Relaxed structures from a DFT study of an adlayer of CH3O on Mo(321)

They can include metastable forms and reference structures, such as a clean host or a free molecule. Learned potentials proposed many of the starting structures, and made any amorphous part.

A slab (CH3Mo66O), relaxed in rev-vdW-DF2 with the first 30 atoms held:
71
Lattice="9.9571 0 0 -1.9914 11.1768 0 0 0 27.5" pbc="T T F"
Mo 0 0 6
Mo 7.966 1.863 6
Mo 5.974 3.726 6
Mo 3.983 5.588 6
Mo 1.991 7.451 6
Mo 0 9.314 6
Mo 2.987 0.532 6.841
Mo 0.996 2.395 6.841
Mo 8.961 4.258 6.841
Mo 6.97 6.121 6.841
Mo 4.978 7.983 6.841
Mo 2.987 9.846 6.841
Mo 5.974 1.065 7.683
Mo 3.983 2.927 7.683
Mo 1.991 4.79 7.683
Mo 0 6.653 7.683
Mo 7.966 8.516 7.683
Mo 5.974 10.379 7.683
Mo 8.961 1.597 8.525
Mo 6.97 3.46 8.525
Mo 4.978 5.322 8.525
Mo 2.987 7.185 8.525
Mo 0.996 9.048 8.525
Mo -0.996 10.911 8.525
Mo 3.983 0.266 9.366
Mo 1.991 2.129 9.366
Mo 0 3.992 9.366
Mo 7.966 5.854 9.366
Mo 5.974 7.717 9.366
Mo 3.983 9.58 9.366
Mo 6.989 0.799 10.213
Mo 5 2.657 10.218
Mo 3.009 4.52 10.217
Mo 1.019 6.382 10.218
Mo -0.98 8.239 10.219
Mo 6.986 10.105 10.214
Mo 0.036 1.304 11.068
Mo 8.002 3.167 11.071
Mo 6.016 5.034 11.073
Mo 4.024 6.897 11.073
Mo 2.024 8.755 11.067
Mo 0.04 10.617 11.067
Mo 3.022 1.844 11.902
Mo 1.03 3.707 11.908
Mo -0.962 5.57 11.9
Mo 6.992 7.448 11.925
Mo 4.985 9.319 11.863
Mo 3.022 11.162 11.903
Mo 7.985 0.49 12.777
Mo 5.99 2.376 12.775
Mo 4.004 4.244 12.767
Mo 2.009 6.108 12.778
Mo 0.007 7.96 12.788
Mo 7.969 9.835 12.753
Mo 0.962 1.077 13.474
Mo 8.929 2.951 13.48
Mo 6.946 4.82 13.482
Mo 4.957 6.697 13.46
Mo 2.984 8.55 13.474
Mo 0.962 10.412 13.479
Mo 3.945 1.578 14.217
Mo 1.974 3.425 14.217
Mo -0.035 5.303 14.233
Mo 4.007 10.851 14.236
Mo 7.974 7.141 14.286
Mo 5.952 9.07 14.327
O 7.19 8.312 15.82
H -1.286 9.644 16.446
C 7.868 9.018 16.87
H 7.148 9.656 17.404
H 8.298 8.287 17.57

A slab (CH3Mo66O), relaxed in rev-vdW-DF2 with the first 30 atoms held:
71
Lattice="9.9571 0 0 -1.9914 11.1768 0 0 0 27.5" pbc="T T F"
Mo 0 0 6
Mo 7.966 1.863 6
Mo 5.974 3.726 6
Mo 3.983 5.588 6
Mo 1.991 7.451 6
Mo 0 9.314 6
Mo 2.987 0.532 6.841
Mo 0.996 2.395 6.841
Mo 8.961 4.258 6.841
Mo 6.97 6.121 6.841
Mo 4.978 7.983 6.841
Mo 2.987 9.846 6.841
Mo 5.974 1.065 7.683
Mo 3.983 2.927 7.683
Mo 1.991 4.79 7.683
Mo 0 6.653 7.683
Mo 7.966 8.516 7.683
Mo 5.974 10.379 7.683
Mo 8.961 1.597 8.525
Mo 6.97 3.46 8.525
Mo 4.978 5.322 8.525
Mo 2.987 7.185 8.525
Mo 0.996 9.048 8.525
Mo -0.996 10.911 8.525
Mo 3.983 0.266 9.366
Mo 1.991 2.129 9.366
Mo 0 3.992 9.366
Mo 7.966 5.854 9.366
Mo 5.974 7.717 9.366
Mo 3.983 9.58 9.366
Mo 6.989 0.791 10.216
Mo 4.998 2.663 10.213
Mo 3.009 4.519 10.218
Mo 1.017 6.382 10.217
Mo -0.972 8.245 10.219
Mo 6.986 10.104 10.221
Mo 0.041 1.304 11.068
Mo 8.003 3.167 11.068
Mo 6.012 5.031 11.071
Mo 4.026 6.896 11.07
Mo 2.03 8.76 11.07
Mo 0.033 10.618 11.066
Mo 4.987 0.005 11.861
Mo 3.026 1.849 11.902
Mo 1.031 3.706 11.902
Mo -0.961 5.57 11.91
Mo 7.005 7.437 11.9
Mo 5.001 9.311 11.923
Mo 7.966 0.513 12.76
Mo 5.996 2.358 12.776
Mo 4 4.237 12.776
Mo 2.013 6.105 12.768
Mo 0.019 7.97 12.777
Mo 7.978 9.823 12.787
Mo 0.964 1.098 13.478
Mo 8.927 2.94 13.472
Mo 6.937 4.819 13.481
Mo 4.951 6.687 13.483
Mo 2.958 8.553 13.452
Mo 1.001 10.414 13.472
Mo 4.014 1.536 14.237
Mo 1.957 3.436 14.216
Mo -0.017 5.288 14.217
Mo 7.93 7.17 14.233
Mo 5.972 8.993 14.291
Mo 3.969 10.937 14.325
O 5.103 10.085 15.843
H 4.202 8.793 17.215
C 4.792 9.723 17.194
H 5.731 9.576 17.748
H 4.215 10.533 17.664

A slab (CH3Mo66O), relaxed in rev-vdW-DF2 with the first 30 atoms held:
71
Lattice="9.9571 0 0 -1.9914 11.1768 0 0 0 27.5" pbc="T T F"
Mo 0 0 6
Mo 7.966 1.863 6
Mo 5.974 3.726 6
Mo 3.983 5.588 6
Mo 1.991 7.451 6
Mo 0 9.314 6
Mo 2.987 0.532 6.841
Mo 0.996 2.395 6.841
Mo 8.961 4.258 6.841
Mo 6.97 6.121 6.841
Mo 4.978 7.983 6.841
Mo 2.987 9.846 6.841
Mo 5.974 1.065 7.683
Mo 3.983 2.927 7.683
Mo 1.991 4.79 7.683
Mo 0 6.653 7.683
Mo 7.966 8.516 7.683
Mo 5.974 10.379 7.683
Mo 8.961 1.597 8.525
Mo 6.97 3.46 8.525
Mo 4.978 5.322 8.525
Mo 2.987 7.185 8.525
Mo 0.996 9.048 8.525
Mo -0.996 10.911 8.525
Mo 3.983 0.266 9.366
Mo 1.991 2.129 9.366
Mo 0 3.992 9.366
Mo 7.966 5.854 9.366
Mo 5.974 7.717 9.366
Mo 3.983 9.58 9.366
Mo 6.989 0.791 10.216
Mo 4.998 2.663 10.213
Mo 3.009 4.519 10.218
Mo 1.017 6.382 10.217
Mo -0.973 8.245 10.219
Mo 6.986 10.104 10.221
Mo 0.041 1.304 11.068
Mo 8.003 3.167 11.068
Mo 6.012 5.031 11.071
Mo 4.026 6.896 11.07
Mo 2.03 8.76 11.07
Mo 0.033 10.618 11.066
Mo 4.987 0.005 11.861
Mo 3.025 1.849 11.902
Mo 1.031 3.705 11.902
Mo -0.961 5.57 11.91
Mo 7.005 7.437 11.9
Mo 5.001 9.31 11.923
Mo 7.966 0.512 12.761
Mo 5.996 2.358 12.776
Mo 4 4.237 12.776
Mo 2.013 6.105 12.768
Mo 0.019 7.97 12.777
Mo 7.978 9.822 12.787
Mo 0.964 1.098 13.478
Mo 8.926 2.94 13.472
Mo 6.937 4.819 13.481
Mo 4.951 6.687 13.483
Mo 2.958 8.552 13.451
Mo 1.001 10.414 13.472
Mo 4.014 1.536 14.237
Mo 1.957 3.436 14.216
Mo -0.017 5.288 14.217
Mo 7.93 7.17 14.233
Mo 5.971 8.993 14.29
Mo 3.97 10.936 14.324
O 5.095 10.077 15.845
H 4.145 8.764 17.164
C 4.749 9.686 17.179
H 4.173 10.492 17.658
H 5.673 9.511 17.75

A slab (CH3Mo66O), relaxed in rev-vdW-DF2 with the first 30 atoms held:
71
Lattice="9.9571 0 0 -1.9914 11.1768 0 0 0 27.5" pbc="T T F"
Mo 0 0 6
Mo 7.966 1.863 6
Mo 5.974 3.726 6
Mo 3.983 5.588 6
Mo 1.991 7.451 6
Mo 0 9.314 6
Mo 2.987 0.532 6.841
Mo 0.996 2.395 6.841
Mo 8.961 4.258 6.841
Mo 6.97 6.121 6.841
Mo 4.978 7.983 6.841
Mo 2.987 9.846 6.841
Mo 5.974 1.065 7.683
Mo 3.983 2.927 7.683
Mo 1.991 4.79 7.683
Mo 0 6.653 7.683
Mo 7.966 8.516 7.683
Mo 5.974 10.379 7.683
Mo 8.961 1.597 8.525
Mo 6.97 3.46 8.525
Mo 4.978 5.322 8.525
Mo 2.987 7.185 8.525
Mo 0.996 9.048 8.525
Mo -0.996 10.911 8.525
Mo 3.983 0.266 9.366
Mo 1.991 2.129 9.366
Mo 0 3.992 9.366
Mo 7.966 5.854 9.366
Mo 5.974 7.717 9.366
Mo 3.983 9.58 9.366
Mo 6.991 0.792 10.216
Mo 5 2.653 10.221
Mo 3.008 4.513 10.225
Mo 1.019 6.37 10.22
Mo -0.974 8.241 10.211
Mo 6.989 10.104 10.215
Mo 0.035 1.307 11.069
Mo 7.999 3.159 11.067
Mo 6.013 5.029 11.073
Mo 4.021 6.89 11.069
Mo 2.031 8.754 11.067
Mo 0.044 10.623 11.059
Mo 3.036 1.844 11.898
Mo 1.025 3.698 11.927
Mo -0.978 5.564 11.906
Mo 7.007 7.433 11.899
Mo 5.014 9.292 11.9
Mo 3.035 11.156 11.911
Mo 8.01 0.538 12.782
Mo 6.011 2.386 12.776
Mo 4.015 4.239 12.785
Mo 2.002 6.089 12.789
Mo 0.042 7.979 12.757
Mo 7.988 9.822 12.768
Mo 1 1.013 13.461
Mo 8.939 2.923 13.536
Mo 6.944 4.816 13.478
Mo 4.941 6.685 13.486
Mo 2.958 8.524 13.478
Mo 0.981 10.392 13.484
Mo 3.943 1.594 14.226
Mo 1.962 3.342 14.241
Mo -0.085 5.426 14.239
Mo 7.962 7.17 14.225
Mo 5.938 9.027 14.216
Mo 3.982 10.882 14.218
O 0.119 3.656 15.405
C -0.231 3.344 16.77
H -0.062 2.271 16.941
H 8.665 3.587 16.931
H 0.398 3.936 17.452

A slab (C4H12Mo66O4), relaxed in rev-vdW-DF2 with the first 30 atoms held:
86
Lattice="9.9571 0 0 -1.9914 11.1768 0 0 0 27.5" pbc="T T F"
Mo 0 0 6
Mo 7.966 1.863 6
Mo 5.974 3.726 6
Mo 3.983 5.588 6
Mo 1.991 7.451 6
Mo 0 9.314 6
Mo 2.987 0.532 6.841
Mo 0.996 2.395 6.841
Mo 8.961 4.258 6.841
Mo 6.97 6.121 6.841
Mo 4.978 7.983 6.841
Mo 2.987 9.846 6.841
Mo 5.974 1.065 7.683
Mo 3.983 2.927 7.683
Mo 1.991 4.79 7.683
Mo 0 6.653 7.683
Mo 7.966 8.516 7.683
Mo 5.974 10.379 7.683
Mo 8.961 1.597 8.525
Mo 6.97 3.46 8.525
Mo 4.978 5.322 8.525
Mo 2.987 7.185 8.525
Mo 0.996 9.048 8.525
Mo -0.996 10.911 8.525
Mo 3.983 0.266 9.366
Mo 1.991 2.129 9.366
Mo 0 3.992 9.366
Mo 7.966 5.854 9.366
Mo 5.974 7.717 9.366
Mo 3.983 9.58 9.366
Mo 6.989 0.807 10.218
Mo 4.992 2.663 10.226
Mo 3.003 4.527 10.219
Mo 1.015 6.398 10.211
Mo -0.978 8.26 10.217
Mo 6.99 10.12 10.216
Mo 0.036 1.316 11.068
Mo 8.001 3.169 11.065
Mo 6.007 5.033 11.067
Mo 4.023 6.892 11.068
Mo 2.025 8.763 11.066
Mo 0.048 10.627 11.073
Mo -0.996 5.6 11.84
Mo 4.998 0.009 11.915
Mo 2.985 1.884 11.886
Mo 0.986 3.755 11.876
Mo 6.983 7.459 11.911
Mo 4.986 9.319 11.85
Mo 7.961 0.481 12.779
Mo 5.956 2.371 12.771
Mo 3.948 4.203 12.792
Mo 1.972 6.09 12.755
Mo -0.013 7.93 12.775
Mo 7.963 9.843 12.75
Mo 1.004 1.133 13.449
Mo 8.967 2.994 13.452
Mo 6.971 4.833 13.454
Mo 4.95 6.694 13.452
Mo 2.994 8.552 13.455
Mo 0.987 10.444 13.466
Mo -0.018 5.323 14.339
Mo 7.991 7.121 14.282
Mo 5.962 9.05 14.323
Mo 4.029 10.835 14.298
Mo 3.971 1.561 14.394
Mo 2.024 3.437 14.393
O 7.215 8.309 15.825
O 5.297 0.784 15.86
O 1.181 4.702 15.887
O 3.084 2.589 15.984
H 2.525 6.265 16.239
H 6.922 2.009 16.335
H -1.239 9.666 16.338
H 1.875 1.062 16.761
C 6.029 1.569 16.81
C 1.937 5.513 16.794
C 7.933 9.054 16.816
C 2.464 1.935 17.095
H 5.388 2.384 17.181
H 2.625 4.87 17.364
H 7.235 9.713 17.358
H 1.247 6.022 17.486
H 8.396 8.351 17.527
H 6.333 0.922 17.648
H 1.791 2.643 17.605
H 3.242 1.594 17.796

A slab (C4H12Mo66O4), relaxed in rev-vdW-DF2 with the first 30 atoms held:
86
Lattice="9.9571 0 0 -1.9914 11.1768 0 0 0 27.5" pbc="T T F"
Mo 0 0 6
Mo 7.966 1.863 6
Mo 5.974 3.726 6
Mo 3.983 5.588 6
Mo 1.991 7.451 6
Mo 0 9.314 6
Mo 2.987 0.532 6.841
Mo 0.996 2.395 6.841
Mo 8.961 4.258 6.841
Mo 6.97 6.121 6.841
Mo 4.978 7.983 6.841
Mo 2.987 9.846 6.841
Mo 5.974 1.065 7.683
Mo 3.983 2.927 7.683
Mo 1.991 4.79 7.683
Mo 0 6.653 7.683
Mo 7.966 8.516 7.683
Mo 5.974 10.379 7.683
Mo 8.961 1.597 8.525
Mo 6.97 3.46 8.525
Mo 4.978 5.322 8.525
Mo 2.987 7.185 8.525
Mo 0.996 9.048 8.525
Mo -0.996 10.911 8.525
Mo 3.983 0.266 9.366
Mo 1.991 2.129 9.366
Mo 0 3.992 9.366
Mo 7.966 5.854 9.366
Mo 5.974 7.717 9.366
Mo 3.983 9.58 9.366
Mo 6.989 0.807 10.218
Mo 4.992 2.663 10.226
Mo 3.003 4.527 10.219
Mo 1.015 6.398 10.211
Mo -0.978 8.26 10.217
Mo 6.99 10.12 10.216
Mo 0.036 1.315 11.068
Mo 8.001 3.169 11.065
Mo 6.007 5.033 11.067
Mo 4.023 6.893 11.068
Mo 2.025 8.763 11.066
Mo 0.048 10.627 11.073
Mo -0.996 5.6 11.84
Mo 4.997 0.009 11.914
Mo 2.985 1.884 11.886
Mo 0.986 3.755 11.876
Mo 6.983 7.459 11.911
Mo 4.986 9.32 11.85
Mo 7.961 0.481 12.779
Mo 5.955 2.371 12.771
Mo 3.948 4.204 12.792
Mo 1.972 6.09 12.755
Mo -0.013 7.93 12.775
Mo 7.962 9.842 12.751
Mo 1.004 1.133 13.449
Mo 8.967 2.994 13.452
Mo 6.97 4.833 13.454
Mo 4.95 6.693 13.451
Mo 2.994 8.552 13.455
Mo 0.987 10.444 13.467
Mo -0.019 5.323 14.339
Mo 7.99 7.121 14.282
Mo 5.961 9.05 14.322
Mo 4.029 10.835 14.298
Mo 3.972 1.562 14.394
Mo 2.024 3.438 14.393
O 7.21 8.305 15.826
O 5.297 0.783 15.861
O 1.179 4.702 15.887
O 3.087 2.593 15.983
H 2.53 6.261 16.234
H 6.932 1.99 16.342
H -1.253 9.664 16.356
H 1.902 1.056 16.775
C 6.029 1.565 16.811
C 1.934 5.517 16.793
C 7.921 9.043 16.826
C 2.472 1.944 17.1
H 5.397 2.391 17.171
H 2.616 4.874 17.371
H 7.219 9.692 17.373
H 1.243 6.035 17.476
H 8.387 8.336 17.531
H 1.783 2.647 17.595
H 6.318 0.92 17.657
H 3.252 1.629 17.811

A slab (C4H12Mo66O4), relaxed in rev-vdW-DF2 with the first 30 atoms held:
86
Lattice="9.9571 0 0 -1.9914 11.1768 0 0 0 27.5" pbc="T T F"
Mo 0 0 6
Mo 7.966 1.863 6
Mo 5.974 3.726 6
Mo 3.983 5.588 6
Mo 1.991 7.451 6
Mo 0 9.314 6
Mo 2.987 0.532 6.841
Mo 0.996 2.395 6.841
Mo 8.961 4.258 6.841
Mo 6.97 6.121 6.841
Mo 4.978 7.983 6.841
Mo 2.987 9.846 6.841
Mo 5.974 1.065 7.683
Mo 3.983 2.927 7.683
Mo 1.991 4.79 7.683
Mo 0 6.653 7.683
Mo 7.966 8.516 7.683
Mo 5.974 10.379 7.683
Mo 8.961 1.597 8.525
Mo 6.97 3.46 8.525
Mo 4.978 5.322 8.525
Mo 2.987 7.185 8.525
Mo 0.996 9.048 8.525
Mo -0.996 10.911 8.525
Mo 3.983 0.266 9.366
Mo 1.991 2.129 9.366
Mo 0 3.992 9.366
Mo 7.966 5.854 9.366
Mo 5.974 7.717 9.366
Mo 3.983 9.58 9.366
Mo 6.987 0.809 10.221
Mo 4.995 2.662 10.222
Mo 3.007 4.533 10.211
Mo 1.012 6.397 10.217
Mo -0.984 8.254 10.222
Mo 6.992 10.121 10.216
Mo 0.033 1.307 11.065
Mo 8.002 3.173 11.071
Mo 6.021 5.036 11.071
Mo 4.013 6.897 11.059
Mo 2.026 8.76 11.064
Mo 0.041 10.628 11.073
Mo 0.999 3.737 11.841
Mo 4.982 9.326 11.84
Mo 4.996 0.007 11.911
Mo 2.983 1.887 11.885
Mo -0.978 5.599 11.914
Mo 6.963 7.475 11.883
Mo 7.958 0.482 12.776
Mo 5.95 2.367 12.777
Mo 3.97 4.223 12.762
Mo 1.981 6.064 12.776
Mo -0.017 7.962 12.768
Mo 7.952 9.8 12.775
Mo 1.008 1.122 13.45
Mo 4.974 6.706 13.437
Mo 8.966 2.976 13.458
Mo 6.95 4.854 13.461
Mo 2.989 8.567 13.46
Mo 0.976 10.43 13.453
Mo 2.008 3.446 14.338
Mo 0.025 5.265 14.285
Mo 5.982 9.03 14.334
Mo 3.989 10.826 14.294
Mo 3.997 1.592 14.382
Mo 7.952 7.167 14.39
O 5.154 0.676 15.892
O 3.19 2.81 15.913
O -0.709 6.387 15.861
O 6.998 8.237 15.954
H 4.528 4.391 16.212
H 0.896 7.658 16.282
C 3.959 3.642 16.791
C 0.045 7.174 16.791
H 5.587 6.976 16.855
H 2.193 10.302 16.909
C 4.644 0.11 17.102
C 6.436 7.63 17.122
H -0.604 7.954 17.22
H 4.665 3.014 17.357
H 3.879 0.78 17.527
H 3.278 4.154 17.49
H 0.417 6.516 17.593
H 7.206 7.024 17.625
H 6.087 8.42 17.806
H 3.481 11.169 17.819

A slab (C4H12Mo66O4), relaxed in rev-vdW-DF2 with the first 30 atoms held:
86
Lattice="9.9571 0 0 -1.9914 11.1768 0 0 0 27.5" pbc="T T F"
Mo 0 0 6
Mo 7.966 1.863 6
Mo 5.974 3.726 6
Mo 3.983 5.588 6
Mo 1.991 7.451 6
Mo 0 9.314 6
Mo 2.987 0.532 6.841
Mo 0.996 2.395 6.841
Mo 8.961 4.258 6.841
Mo 6.97 6.121 6.841
Mo 4.978 7.983 6.841
Mo 2.987 9.846 6.841
Mo 5.974 1.065 7.683
Mo 3.983 2.927 7.683
Mo 1.991 4.79 7.683
Mo 0 6.653 7.683
Mo 7.966 8.516 7.683
Mo 5.974 10.379 7.683
Mo 8.961 1.597 8.525
Mo 6.97 3.46 8.525
Mo 4.978 5.322 8.525
Mo 2.987 7.185 8.525
Mo 0.996 9.048 8.525
Mo -0.996 10.911 8.525
Mo 3.983 0.266 9.366
Mo 1.991 2.129 9.366
Mo 0 3.992 9.366
Mo 7.966 5.854 9.366
Mo 5.974 7.717 9.366
Mo 3.983 9.58 9.366
Mo 6.985 0.799 10.221
Mo 4.999 2.671 10.212
Mo 3.003 4.534 10.221
Mo 1.01 6.387 10.221
Mo -0.976 8.26 10.212
Mo 6.986 10.123 10.221
Mo 0.036 1.308 11.067
Mo 8.008 3.175 11.071
Mo 6.007 5.035 11.063
Mo 4.019 6.897 11.067
Mo 2.034 8.763 11.071
Mo 0.033 10.623 11.062
Mo 2.99 1.875 11.839
Mo 6.973 7.464 11.839
Mo 4.973 0.024 11.885
Mo 1.012 3.731 11.912
Mo 8.956 5.613 11.885
Mo 4.994 9.32 11.912
Mo 7.939 0.505 12.777
Mo 5.961 2.363 12.76
Mo 3.975 4.202 12.777
Mo 1.965 6.094 12.777
Mo -0.013 7.951 12.76
Mo 7.957 9.79 12.777
Mo 6.982 4.849 13.449
Mo 1.008 10.437 13.449
Mo 0.996 1.114 13.46
Mo 8.937 2.978 13.452
Mo 4.979 6.702 13.46
Mo 2.963 8.566 13.452
Mo 3.987 1.58 14.339
Mo 1.996 3.376 14.293
Mo 7.97 7.168 14.339
Mo 5.979 8.965 14.293
Mo 0.012 5.324 14.381
Mo 3.995 10.913 14.381
O 5.178 0.956 15.91
O 1.168 4.403 15.89
O -0.795 6.544 15.91
O 5.151 9.991 15.89
H 6.531 2.528 16.198
H 0.553 8.121 16.197
C 5.948 1.794 16.783
C -0.024 7.382 16.782
H 0.182 2.856 16.899
H 4.171 8.444 16.903
C 0.652 3.835 17.097
C 4.636 9.425 17.099
H 6.641 1.167 17.366
H 0.675 6.755 17.358
H 5.267 2.325 17.465
H -0.103 4.512 17.527
H -0.703 7.908 17.471
H 3.877 10.1 17.525
H 1.479 3.703 17.812
H 5.463 9.3 17.815

A slab (C6H18Mo66O6), relaxed in rev-vdW-DF2 with the first 30 atoms held:
96
Lattice="9.9571 0 0 -1.9914 11.1768 0 0 0 27.5" pbc="T T F"
Mo 0 0 6
Mo 7.966 1.863 6
Mo 5.974 3.726 6
Mo 3.983 5.588 6
Mo 1.991 7.451 6
Mo 0 9.314 6
Mo 2.987 0.532 6.841
Mo 0.996 2.395 6.841
Mo 8.961 4.258 6.841
Mo 6.97 6.121 6.841
Mo 4.978 7.983 6.841
Mo 2.987 9.846 6.841
Mo 5.974 1.065 7.683
Mo 3.983 2.927 7.683
Mo 1.991 4.79 7.683
Mo 0 6.653 7.683
Mo 7.966 8.516 7.683
Mo 5.974 10.379 7.683
Mo 8.961 1.597 8.525
Mo 6.97 3.46 8.525
Mo 4.978 5.322 8.525
Mo 2.987 7.185 8.525
Mo 0.996 9.048 8.525
Mo -0.996 10.911 8.525
Mo 3.983 0.266 9.366
Mo 1.991 2.129 9.366
Mo 0 3.992 9.366
Mo 7.966 5.854 9.366
Mo 5.974 7.717 9.366
Mo 3.983 9.58 9.366
Mo 6.988 0.811 10.221
Mo 5 2.673 10.22
Mo 3.005 4.537 10.221
Mo 1.017 6.399 10.219
Mo -0.978 8.262 10.221
Mo 6.991 10.124 10.219
Mo 0.039 1.309 11.066
Mo 8.002 3.176 11.068
Mo 6.013 5.035 11.066
Mo 4.02 6.902 11.068
Mo 2.031 8.76 11.066
Mo 0.037 10.628 11.068
Mo 4.972 0.024 11.865
Mo 2.983 1.889 11.867
Mo 0.989 3.749 11.865
Mo -0.999 5.614 11.867
Mo 6.964 7.475 11.865
Mo 4.975 9.34 11.867
Mo 7.941 0.489 12.768
Mo 5.941 2.338 12.78
Mo 3.958 4.215 12.769
Mo 1.959 6.064 12.78
Mo -0.025 7.94 12.769
Mo 7.933 9.789 12.78
Mo 8.971 2.989 13.441
Mo 4.988 6.715 13.441
Mo 1.005 10.44 13.441
Mo 1.013 1.137 13.452
Mo 6.987 4.862 13.452
Mo 3.005 8.588 13.452
Mo 4.018 1.572 14.383
Mo 2.004 3.41 14.392
Mo 0.035 5.297 14.383
Mo 7.978 7.135 14.392
Mo 6.009 9.023 14.383
Mo 3.995 10.861 14.392
O 3.247 2.747 15.921
O -0.736 6.473 15.921
O 5.238 10.198 15.92
O 5.085 0.725 15.959
O 1.102 4.451 15.959
O 7.076 8.176 15.959
H 8.834 0.336 16.182
H 4.856 4.055 16.186
H 0.876 7.776 16.188
H 0.031 2.86 16.802
C 4.032 3.597 16.762
H 6.003 6.586 16.8
C 0.048 7.323 16.762
H 2.026 10.309 16.802
C 6.023 11.049 16.76
C 4.492 0.087 17.09
C 0.508 3.814 17.091
C 6.48 7.539 17.09
H 7.374 0.671 17.167
H 3.392 4.399 17.164
H -0.59 8.129 17.159
H 3.722 0.749 17.519
H -0.26 4.477 17.52
H 5.713 8.203 17.519
H 4.45 3.002 17.59
H 0.461 6.728 17.593
H 6.448 10.453 17.584
H 1.286 3.611 17.844
H 7.257 7.335 17.844
H 3.278 11.064 17.845

A slab (C6H18Mo66O6), relaxed in rev-vdW-DF2 with the first 30 atoms held:
96
Lattice="9.9571 0 0 -1.9914 11.1768 0 0 0 27.5" pbc="T T F"
Mo 0 0 6
Mo 7.966 1.863 6
Mo 5.974 3.726 6
Mo 3.983 5.588 6
Mo 1.991 7.451 6
Mo 0 9.314 6
Mo 2.987 0.532 6.841
Mo 0.996 2.395 6.841
Mo 8.961 4.258 6.841
Mo 6.97 6.121 6.841
Mo 4.978 7.983 6.841
Mo 2.987 9.846 6.841
Mo 5.974 1.065 7.683
Mo 3.983 2.927 7.683
Mo 1.991 4.79 7.683
Mo 0 6.653 7.683
Mo 7.966 8.516 7.683
Mo 5.974 10.379 7.683
Mo 8.961 1.597 8.525
Mo 6.97 3.46 8.525
Mo 4.978 5.322 8.525
Mo 2.987 7.185 8.525
Mo 0.996 9.048 8.525
Mo -0.996 10.911 8.525
Mo 3.983 0.266 9.366
Mo 1.991 2.129 9.366
Mo 0 3.992 9.366
Mo 7.966 5.854 9.366
Mo 5.974 7.717 9.366
Mo 3.983 9.58 9.366
Mo 6.988 0.811 10.221
Mo 5 2.673 10.219
Mo 3.005 4.537 10.221
Mo 1.017 6.399 10.219
Mo -0.978 8.263 10.221
Mo 6.991 10.124 10.22
Mo 0.039 1.309 11.066
Mo 8.003 3.176 11.068
Mo 6.013 5.034 11.065
Mo 4.02 6.902 11.067
Mo 2.031 8.76 11.066
Mo 0.037 10.628 11.068
Mo 4.972 0.024 11.865
Mo 2.984 1.889 11.867
Mo 0.99 3.749 11.865
Mo -0.999 5.614 11.866
Mo 6.964 7.475 11.865
Mo 4.975 9.34 11.867
Mo 7.941 0.489 12.768
Mo 5.942 2.338 12.779
Mo 3.958 4.215 12.768
Mo 1.959 6.064 12.779
Mo -0.025 7.941 12.768
Mo 7.933 9.79 12.78
Mo 8.972 2.989 13.441
Mo 4.988 6.715 13.441
Mo 1.006 10.441 13.442
Mo 1.014 1.137 13.451
Mo 6.987 4.862 13.451
Mo 3.005 8.588 13.451
Mo 4.019 1.573 14.383
Mo 2.006 3.411 14.391
Mo 0.035 5.297 14.382
Mo 7.978 7.134 14.391
Mo 6.009 9.022 14.383
Mo 3.996 10.861 14.391
O 3.25 2.751 15.919
O -0.735 6.473 15.918
O 5.238 10.197 15.92
O 5.087 0.726 15.959
O 1.105 4.456 15.957
O 7.072 8.17 15.959
H 8.858 0.301 16.198
H 4.85 4.072 16.175
H 0.871 7.783 16.186
H 0.112 2.829 16.824
C 4.035 3.605 16.756
H 5.975 6.585 16.778
C 0.048 7.322 16.761
H 1.97 10.345 16.79
C 6.021 11.046 16.763
C 4.494 0.089 17.09
H 7.381 0.692 17.136
C 0.511 3.823 17.092
C 6.472 7.523 17.082
H 3.393 4.401 17.166
H -0.592 8.122 17.166
H -0.316 4.447 17.465
H 5.72 8.194 17.528
H 3.773 0.778 17.558
H 4.466 3.011 17.578
H 0.468 6.725 17.587
H 6.409 10.458 17.61
H 7.25 7.291 17.827
H 3.29 11.003 17.814
H 1.27 3.703 17.882
